ZrVCo (Imma)

This crystal was built from Nb2Co (I4/mcm; itself a constructed crystal) by replacing Nb by V, then replacing 50% of the V by Zr in an ordered pattern.

How was it computed?
Structure relaxed by r2SCAN in the program VASP. Also run on that structure: r2SCAN-L (VASP). Relaxed separately: PBEsol (VASP) and the machine-learned potential PET-OMat-S.

Computing times, on virtual CPUs of a shared Intel Xeon server
Method | k-points | One run
r2SCAN (VASP) | 10×10×10 | not given
r2SCAN (GPAW) | 10×10×10 | 6.6 min on 8 CPUs
PBEsol (VASP) | 10×10×10 | not given
r2SCAN-L (VASP) | 10×10×10 | not given
MS2 (VASP) | 10×10×10 | not given
PET-OMat-S | n/a | under 1 s on 1 CPU
One run is the wall time to compute the 6-atom cell from scratch, at fixed geometry with those k-points, plus any analysis of its bands, orbitals and charges, which differs between methods.

The cell's proportions changed by 46% as it relaxed. The properties listed below are for a state with no moment on Co. r2SCAN-L is an orbital-free form of r2SCAN, which takes the density's Laplacian in place of the kinetic energy density. The density of states is a broadened average over interpolated bands, and can be 20% or more from the value at the Fermi level itself.

What does the calculation predict?
Formation energy (eV/atom): r2SCAN gives −0.177, PBEsol gives −0.268, PET-OMat-S gives −0.256
Volume per atom (Å³): r2SCAN gives 14.91, PBEsol gives 14.54, PET-OMat-S gives 15.10
Bulk modulus (GPa): PET-OMat-S gives 157
Density of states within 0.4 eV of E_F (states/eV per atom): r2SCAN gives 1.00, PBEsol gives 1.12, r2SCAN-L gives 1.09

It has no band gap in r2SCAN, and the states at the Fermi level are mainly V d and Co d.

What is known of its stability?
At 0 K, PET-OMat-S finds no imaginary vibration in a supercell of 48 atoms.

Where are the atoms?
data_ZrVCo
_symmetry_space_group_name_H-M 'Imma'
_symmetry_Int_Tables_number 74
_cell_length_a 4.886
_cell_length_b 5.196
_cell_length_c 7.048
_cell_angle_alpha 90
_cell_angle_beta 90
_cell_angle_gamma 90
loop_
_atom_site_label
_atom_site_fract_x
_atom_site_fract_y
_atom_site_fract_z
Co1 0 0 0.5
V1 0.25 0.25 0.25
Zr1 0 0.75 0.1255